Relaxed structures from a DFT study of one Ne atom on free-standing pristine hexagonal bilayer SiO2

They can include metastable forms, forms that only their symmetry keeps from distorting, and reference structures, such as a clean host or a free molecule. Many lattices were held, and may come from another functional. Learned potentials proposed many of the starting structures, and made any amorphous part.

A sheet (1 Ne, 56 O and 28 Si atoms), relaxed in r2SCAN+rVV10:
85
Lattice="13.1536 4.5565 0 -10.5229 9.1131 0 0 0 18" pbc="T T F"
O 1.299 2.249 6.023
O -1.332 2.307 6.023
O 3.929 2.307 6.023
O -5.228 4.556 6.023
O 0.033 4.556 6.023
O 5.294 4.556 6.023
O 10.556 4.556 6.023
O -6.593 6.805 6.023
O -1.332 6.806 6.023
O 3.93 6.806 6.023
O 9.191 6.805 6.022
O -3.962 6.863 6.023
O 1.299 6.863 6.023
O 6.56 6.863 6.023
O -7.858 9.113 6.023
O -2.598 9.113 6.023
O 2.664 9.113 6.023
O -3.963 11.362 6.023
O -1.332 11.419 6.023
O 1.299 11.362 6.023
O 3.93 11.42 6.023
Si 2.631 1.518 6.558
Si 0 3.037 6.558
Si 5.261 3.037 6.558
Si -5.261 6.075 6.558
Si 0 6.075 6.558
Si 5.262 6.075 6.558
Si 10.523 6.075 6.558
Si -7.892 7.594 6.558
Si -2.63 7.594 6.558
Si 2.631 7.594 6.558
Si 7.893 7.594 6.558
Si -2.631 10.632 6.558
Si 2.631 10.632 6.558
Si 0 12.15 6.558
O 2.631 1.519 8.171
O 0 3.037 8.171
O 5.262 3.037 8.171
O -5.261 6.075 8.171
O 0 6.075 8.171
O 5.262 6.076 8.171
O 10.523 6.075 8.17
O -7.891 7.594 8.171
O -2.63 7.594 8.171
O 2.631 7.594 8.171
O 7.893 7.594 8.171
O -2.631 10.632 8.171
O 2.631 10.632 8.171
O 0 12.15 8.171
Si 2.632 1.519 9.783
Si 0.001 3.037 9.783
Si 5.262 3.038 9.784
Si -5.261 6.075 9.783
Si 0.001 6.075 9.784
Si 5.262 6.075 9.784
Si 10.523 6.075 9.783
Si -7.891 7.594 9.783
Si -2.63 7.594 9.784
Si 2.631 7.594 9.784
Si 7.893 7.594 9.783
Si -2.63 10.632 9.784
Si 2.632 10.632 9.784
Si 0 12.15 9.783
O -1.308 2.267 10.319
O 1.323 2.29 10.319
O 3.954 2.267 10.319
O 6.584 2.29 10.32
O -0.013 4.556 10.319
O 5.248 4.557 10.319
O 10.509 4.556 10.319
O -6.569 6.846 10.319
O -3.938 6.822 10.319
O -1.308 6.847 10.319
O 1.323 6.823 10.319
O 3.954 6.847 10.32
O 6.585 6.822 10.319
O 9.215 6.846 10.319
O -7.904 9.113 10.319
O -2.645 9.113 10.319
O 2.618 9.113 10.319
O 7.879 9.113 10.319
O -1.308 11.378 10.319
O 1.323 11.403 10.319
O 3.954 11.379 10.319
Ne -0.005 0.007 11.978

A sheet (1 Ne, 56 O and 28 Si atoms), relaxed in r2SCAN+rVV10:
85
Lattice="13.1536 4.5565 0 -10.5229 9.1131 0 0 0 18" pbc="T T F"
O 3.927 2.314 6.849
O 0.039 4.558 6.849
O -6.595 6.8 6.848
O 9.186 6.8 6.849
O 2.671 9.112 6.849
O -1.336 11.425 6.848
O 1.295 2.243 6.855
O -1.335 2.312 6.855
O -5.221 4.557 6.853
O 5.303 4.557 6.853
O 10.563 4.556 6.855
O -1.335 6.801 6.853
O 3.925 6.799 6.853
O -3.966 6.869 6.853
O 1.295 6.87 6.853
O 6.556 6.871 6.853
O -7.853 9.113 6.855
O -2.591 9.113 6.853
O -3.966 11.356 6.853
O 1.296 11.358 6.855
O 3.926 11.426 6.855
Si 2.632 1.52 7.387
Si 0 3.04 7.387
Si 5.261 3.038 7.388
Si -5.261 6.076 7.388
Si 0 6.075 7.387
Si 5.262 6.075 7.388
Si 10.521 6.076 7.387
Si -7.89 7.593 7.387
Si -2.631 7.594 7.388
Si 2.631 7.594 7.388
Si 7.892 7.594 7.388
Si -2.63 10.632 7.388
Si 2.631 10.63 7.387
Si -0.002 12.149 7.387
Ne 0 0 8.998
O 2.639 1.524 8.999
O 0 3.048 8.999
O 5.26 3.037 9
O -5.262 6.076 9
O 0 6.074 9
O 5.262 6.075 9.001
O 10.514 6.08 8.999
O -7.883 7.589 8.999
O -2.631 7.594 9
O 2.631 7.596 9
O 7.893 7.593 9
O -2.629 10.632 9
O 2.631 10.622 8.999
O -0.008 12.145 8.999
Si 2.632 1.52 10.612
Si 0 3.04 10.612
Si 5.261 3.038 10.613
Si -5.261 6.075 10.613
Si 0 6.076 10.613
Si 5.262 6.075 10.613
Si 10.521 6.076 10.612
Si -7.89 7.593 10.612
Si -2.63 7.594 10.613
Si 2.632 7.594 10.613
Si 7.893 7.594 10.613
Si -2.631 10.632 10.613
Si 2.631 10.63 10.612
Si -0.002 12.149 10.612
O -1.297 2.246 11.144
O 1.333 2.31 11.144
O 6.595 2.311 11.147
O 5.225 4.556 11.148
O 10.487 4.556 11.144
O -3.926 6.801 11.148
O 1.335 6.803 11.147
O 6.596 6.802 11.148
O -1.296 6.868 11.148
O 3.965 6.867 11.148
O -7.93 9.113 11.144
O -2.669 9.113 11.148
O 7.855 9.113 11.148
O 1.335 11.424 11.144
O 3.965 11.36 11.144
O 3.965 2.247 11.151
O -0.037 4.558 11.151
O -6.557 6.867 11.151
O 9.226 6.867 11.152
O 2.595 9.112 11.151
O -1.297 11.358 11.151

A sheet (1 Ne, 56 O and 28 Si atoms), relaxed in r2SCAN+rVV10:
85
Lattice="13.1536 4.5565 0 -10.5229 9.1131 0 0 0 18" pbc="T T F"
Ne 13.149 4.554 6.039
O -1.316 2.281 7.665
O 1.315 2.277 7.664
O 3.946 2.281 7.665
O -5.257 4.557 7.664
O 0.004 4.557 7.664
O 5.266 4.557 7.664
O 10.525 4.557 7.665
O -6.577 6.833 7.664
O -3.946 6.838 7.664
O -1.316 6.833 7.664
O 1.315 6.838 7.664
O 3.946 6.832 7.664
O 6.576 6.838 7.664
O 9.207 6.833 7.664
O -7.888 9.113 7.665
O -2.627 9.113 7.665
O 2.635 9.113 7.665
O -3.946 11.389 7.664
O -1.316 11.394 7.664
O 1.314 11.388 7.665
O 3.946 11.393 7.665
Si 2.632 1.519 8.2
Si 0.001 3.038 8.2
Si 5.263 3.038 8.2
Si -5.26 6.076 8.2
Si 0.001 6.076 8.2
Si 5.263 6.076 8.2
Si 10.524 6.076 8.2
Si -7.891 7.595 8.2
Si -2.63 7.594 8.2
Si 2.632 7.594 8.2
Si 7.893 7.595 8.2
Si -2.63 10.632 8.2
Si 2.632 10.632 8.201
Si 0.001 12.151 8.201
O 2.631 1.519 9.813
O 0.001 3.038 9.813
O 5.262 3.038 9.813
O -5.26 6.076 9.813
O 0 6.076 9.813
O 5.262 6.076 9.813
O 10.523 6.076 9.813
O -7.892 7.595 9.813
O -2.63 7.594 9.813
O 2.631 7.594 9.813
O 7.893 7.594 9.813
O -2.63 10.632 9.813
O 2.632 10.632 9.813
O 0 12.151 9.813
Si 2.631 1.519 11.426
Si 0 3.038 11.425
Si 5.262 3.038 11.426
Si -5.261 6.076 11.425
Si 0 6.075 11.425
Si 5.262 6.076 11.425
Si 10.523 6.075 11.426
Si -7.892 7.594 11.426
Si -2.63 7.594 11.425
Si 2.631 7.594 11.425
Si 7.893 7.594 11.425
Si -2.63 10.632 11.426
Si 2.631 10.632 11.426
Si 0 12.151 11.426
O -1.293 2.24 11.961
O 3.968 2.24 11.961
O 1.338 2.316 11.961
O 6.599 2.316 11.961
O -0.044 4.557 11.96
O 5.218 4.557 11.961
O 10.479 4.557 11.961
O -3.924 6.797 11.961
O 1.338 6.797 11.961
O 6.599 6.797 11.961
O -6.554 6.873 11.961
O -1.293 6.873 11.961
O 3.968 6.873 11.961
O 9.23 6.873 11.961
O -7.936 9.113 11.961
O -2.674 9.113 11.961
O 2.587 9.113 11.961
O 7.849 9.113 11.96
O -1.293 11.353 11.961
O 1.338 11.429 11.961
O 3.969 11.353 11.961
